Relaxed structures: Im-3m Na(110) on P-3m1 Ta2C(01-11)

10 cells of Na(110) on 7 of Ta2C(01-11), with [1-10] along [1-213]; the film is strained by +0.1% and −1.5% in the plane and +0.6% along its normal. The learned potential PET-MAD placed the film on the substrate, for up to three pairs of terminations. DFT then relaxed up to 6 Å on each side of the interface, with the rest of the substrate held and the rest of the film rigid, and the same atoms of each slab alone.

The interface (C35Na40Ta70), relaxed in r2SCAN+rVV10:
145
Lattice="-1.5513 5.6192 0 -20.167 -5.6192 0 0 0 34.56" pbc="T T F"
Ta -20.165 -4.558 6.73
Ta -17.062 -4.558 6.73
C -20.166 -0.392 6.688
C -17.064 -0.392 6.688
C -13.961 -0.392 6.688
C -10.858 -0.392 6.688
C -7.756 -0.392 6.688
C -4.653 -0.392 6.688
C -1.55 -0.392 6.688
Ta -15.511 1.061 6.73
Ta -12.408 1.061 6.73
Ta -9.306 1.061 6.73
Ta -6.203 1.061 6.73
Ta -3.1 1.061 6.73
Ta -18.616 -1.879 6.989
Ta -15.514 -1.879 6.989
Ta -12.411 -1.879 6.989
Ta -9.308 -1.879 6.989
Ta -7.757 3.74 6.989
Ta -4.654 3.74 6.989
Ta -1.552 3.74 6.989
Ta -20.167 -0.236 8.991
Ta -17.064 -0.236 8.991
Ta -13.962 -0.236 8.991
Ta -10.859 -0.236 8.991
Ta -7.756 -0.236 8.991
Ta -4.654 -0.236 8.991
Ta -1.551 -0.236 8.991
C -18.616 -1.758 9.109
C -15.513 -1.758 9.109
C -12.411 -1.758 9.109
C -9.308 -1.758 9.109
C -7.757 3.861 9.109
C -4.654 3.861 9.109
C -1.551 3.861 9.109
Ta -20.169 -3.29 9.287
Ta -17.066 -3.29 9.287
Ta -13.963 -3.29 9.287
Ta -12.412 2.329 9.287
Ta -9.309 2.329 9.287
Ta -6.207 2.329 9.287
Ta -3.104 2.329 9.287
Ta -18.616 -1.522 11.292
Ta -15.513 -1.521 11.292
Ta -12.411 -1.522 11.292
Ta -9.308 -1.522 11.292
Ta -6.205 -1.522 11.292
Ta -4.654 4.098 11.292
Ta -1.551 4.098 11.292
C -20.167 -3.05 11.48
C -17.064 -3.05 11.48
C -13.962 -3.05 11.48
C -12.411 2.57 11.48
C -9.308 2.57 11.48
C -6.205 2.57 11.48
C -3.103 2.57 11.48
Ta -18.616 -4.578 11.668
Ta -17.064 1.042 11.668
Ta -13.962 1.042 11.668
Ta -10.859 1.042 11.668
Ta -7.757 1.042 11.668
Ta -4.654 1.042 11.668
Ta -1.551 1.042 11.668
Ta -20.169 -2.818 13.66
Ta -17.066 -2.817 13.66
Ta -13.969 -2.813 13.652
Ta -10.869 -2.802 13.659
Ta -9.313 2.817 13.666
Ta -6.206 2.809 13.658
Ta -3.103 2.806 13.665
C -18.616 -4.364 13.836
C -17.069 1.259 13.837
C -13.97 1.272 13.841
C -10.865 1.279 13.844
C -7.761 1.272 13.846
C -4.657 1.264 13.844
C -1.55 1.261 13.847
Ta -18.615 -0.274 13.991
Ta -15.519 -0.263 13.981
Ta -6.213 -0.259 13.998
Ta -3.102 -0.26 13.994
Ta -12.418 -0.247 13.988
Ta -9.315 -0.248 13.999
Ta -1.552 5.349 13.993
Ta -18.608 -4.226 15.962
Ta -15.517 -4.218 15.97
Ta -13.989 1.432 15.981
Ta -10.885 1.439 15.986
Ta -7.751 1.427 15.985
Ta -4.657 1.411 15.983
Ta -1.532 1.413 15.989
Ta -13.975 -1.563 16.222
Ta -20.16 -1.586 16.28
Ta -17.052 -1.599 16.276
Ta -7.795 -1.564 16.288
Ta -10.886 -1.541 16.254
C -18.606 -0.098 16.298
C -15.524 -0.078 16.289
C -6.222 -0.077 16.314
C -3.101 -0.075 16.287
C -12.439 -0.05 16.292
C -9.329 -0.045 16.309
Ta -3.118 4.034 16.28
Ta -6.217 4.053 16.259
C -1.55 5.525 16.313
Na -12.901 0.078 18.834
Na -2.847 0.473 18.808
Na -9.231 1.138 18.809
Na -18.2 -0.246 18.893
Na -19.161 -3.595 18.972
Na -14.709 -3.022 18.986
Na -6.375 -0.718 18.979
Na -5.394 2.637 19.024
Na -10.279 -2.408 19.148
Na -1.647 3.961 19.128
Na -15.492 -0.24 21.752
Na -7.401 1.975 21.949
Na -16.785 -3.572 21.97
Na -12.643 -2.529 21.951
Na -8.555 -1.377 21.984
Na -19.567 -1.304 22.029
Na -4.582 -0.237 21.995
Na -11.357 0.799 22.012
Na -0.654 0.898 21.964
Na -3.427 3.125 22.037
Na -18.733 -4.186 25.001
Na -14.699 -3.062 25.001
Na -10.666 -1.939 25.001
Na -17.492 -0.815 25.001
Na -6.632 -0.815 25.001
Na -13.458 0.309 25.001
Na -2.599 0.309 25.001
Na -9.425 1.433 25.001
Na -5.391 2.557 25.001
Na -1.358 3.681 25.001
Na -16.716 -3.62 27.975
Na -12.682 -2.496 27.975
Na -19.508 -1.372 27.975
Na -8.649 -1.373 27.975
Na -15.475 -0.249 27.975
Na -4.615 -0.249 27.975
Na -11.441 0.875 27.975
Na -0.582 0.875 27.975
Na -7.408 1.999 27.975
Na -3.374 3.123 27.975

The strained slab of Im-3m Na(110) alone (Na40), relaxed in r2SCAN+rVV10:
40
Lattice="-1.5513 5.6192 0 -20.167 -5.6192 0 0 0 22.4" pbc="T T F"
Na -14.69 -3.07 6.747
Na -17.484 -0.817 6.744
Na -6.607 -0.831 6.745
Na -5.377 2.542 6.747
Na -18.711 -4.203 6.777
Na -10.68 -1.948 6.774
Na -13.445 0.302 6.797
Na -2.626 0.282 6.772
Na -9.422 1.409 6.756
Na -1.359 3.661 6.776
Na -16.71 -3.639 9.7
Na -12.698 -2.515 9.718
Na -19.493 -1.384 9.706
Na -8.637 -1.389 9.695
Na -15.462 -0.262 9.723
Na -4.601 -0.284 9.709
Na -11.432 0.871 9.728
Na -0.558 0.856 9.691
Na -7.392 1.974 9.695
Na -3.36 3.097 9.72
Na -18.731 -4.198 12.711
Na -14.698 -3.074 12.711
Na -10.664 -1.95 12.711
Na -17.49 -0.826 12.711
Na -6.631 -0.826 12.711
Na -13.457 0.298 12.711
Na -2.597 0.298 12.711
Na -9.423 1.422 12.711
Na -5.39 2.546 12.711
Na -1.356 3.669 12.711
Na -16.714 -3.632 15.685
Na -12.681 -2.508 15.685
Na -19.506 -1.384 15.685
Na -8.647 -1.384 15.685
Na -15.473 -0.26 15.685
Na -4.614 -0.26 15.685
Na -11.44 0.864 15.685
Na -0.581 0.864 15.685
Na -7.406 1.988 15.685
Na -3.373 3.111 15.685
